Relaxed surfaces of ScPdO2 (R-3m)

Miller indices refer to the conventional cell with roughly a = 3.2 Å, c = 18.4 Å. A slab's termination, or an adsorbate's site, needn't be the most stable one. Unless it was free, the lattice is the bulk crystal's, which may come from another functional.

A (01-12) slab (6 O, 3 Pd and 3 Sc atoms), relaxed in RPBE:
12
Lattice="3.2168 0 0 0 6.4221 0 0 0 21.4114" pbc="T T F"
O 0 0.462 7.526
Sc 1.608 5.824 8.128
Pd 0 2.348 8.305
O 0 4.39 8.605
O 1.608 6.082 10.147
Pd 1.608 1.6 10.706
Sc 0 4.811 10.706
O 1.608 3.54 11.264
O 0 5.232 12.807
Pd 0 0.852 13.106
Sc 1.608 3.798 13.283
O 0 2.738 13.885

A (01-12) slab with O added as an adsorbate (13 O, 6 Pd and 6 Sc atoms), relaxed in RPBE with the first 14 atoms held:
25
Lattice="-6.4335 0 0 -3.2168 -6.4221 0 0 0 21.4114" pbc="T T F"
O -6.434 -5.96 6.276
O -3.217 -5.96 6.276
Sc -4.825 -0.598 6.878
Sc -1.608 -0.598 6.878
Pd -6.434 -4.074 7.055
Pd -3.217 -4.074 7.055
O -6.434 -2.032 7.355
O -3.217 -2.032 7.355
O -4.825 -0.34 8.897
O -1.608 -0.34 8.897
Pd -8.042 -4.822 9.456
Pd -4.825 -4.822 9.456
Sc -6.434 -1.611 9.456
Sc -3.217 -1.611 9.456
O -1.608 -2.9 9.991
O -4.825 -2.848 10.083
O -6.537 -1.157 11.502
O -3.113 -1.157 11.502
Pd -6.433 -5.574 11.953
Pd -3.217 -5.574 11.953
Sc -1.608 -2.655 12.026
Sc -4.825 -2.359 12.137
O -6.378 -3.631 12.605
O -3.272 -3.631 12.605
O -8.042 -6.191 12.967

A (01-12) slab with CO added as an adsorbate (1 C, 13 O, 6 Pd and 6 Sc atoms), relaxed in RPBE with the first 14 atoms held:
26
Lattice="-6.4335 0 0 -3.2168 -6.4221 0 0 0 21.4114" pbc="T T F"
O -6.434 -5.96 6.276
O -3.217 -5.96 6.276
Sc -4.825 -0.598 6.878
Sc -1.608 -0.598 6.878
Pd -6.434 -4.074 7.055
Pd -3.217 -4.074 7.055
O -6.434 -2.032 7.355
O -3.217 -2.032 7.355
O -4.825 -0.34 8.897
O -1.608 -0.34 8.897
Pd -8.042 -4.822 9.456
Pd -4.825 -4.822 9.456
Sc -6.434 -1.611 9.456
Sc -3.217 -1.611 9.456
O -4.825 -2.878 10.035
O -1.608 -2.88 10.037
O -6.442 -1.185 11.557
O -3.209 -1.185 11.557
Pd -6.5 -5.58 12.026
Pd -3.15 -5.58 12.026
Sc -4.825 -2.624 12.062
Sc -1.608 -2.568 12.061
O -6.439 -3.632 12.699
O -3.211 -3.632 12.699
C -8.042 -5.976 13.256
O -4.825 -0.01 14.345

A (01-12) slab with CO added as an adsorbate (1 C, 13 O, 6 Pd and 6 Sc atoms), relaxed in RPBE with the first 14 atoms held:
26
Lattice="-6.4335 0 0 -3.2168 -6.4221 0 0 0 21.4114" pbc="T T F"
O -6.434 -5.96 6.276
O -3.217 -5.96 6.276
Sc -4.825 -0.598 6.878
Sc -1.608 -0.598 6.878
Pd -6.434 -4.074 7.055
Pd -3.217 -4.074 7.055
O -6.434 -2.032 7.355
O -3.217 -2.032 7.355
O -4.825 -0.34 8.897
O -1.608 -0.34 8.897
Pd -8.042 -4.822 9.456
Pd -4.825 -4.822 9.456
Sc -6.434 -1.611 9.456
Sc -3.217 -1.611 9.456
O -4.825 -2.88 10.023
O -1.608 -2.88 10.023
O -6.433 -1.181 11.553
O -3.217 -1.189 11.557
Pd -3.216 -5.554 11.833
Sc -4.819 -2.607 12.032
Sc -1.614 -2.607 12.032
Pd -6.432 -5.62 12.135
O -3.216 -3.674 12.629
O -6.433 -3.634 12.689
C -6.421 -5.906 14.1
O -6.412 -5.587 15.208
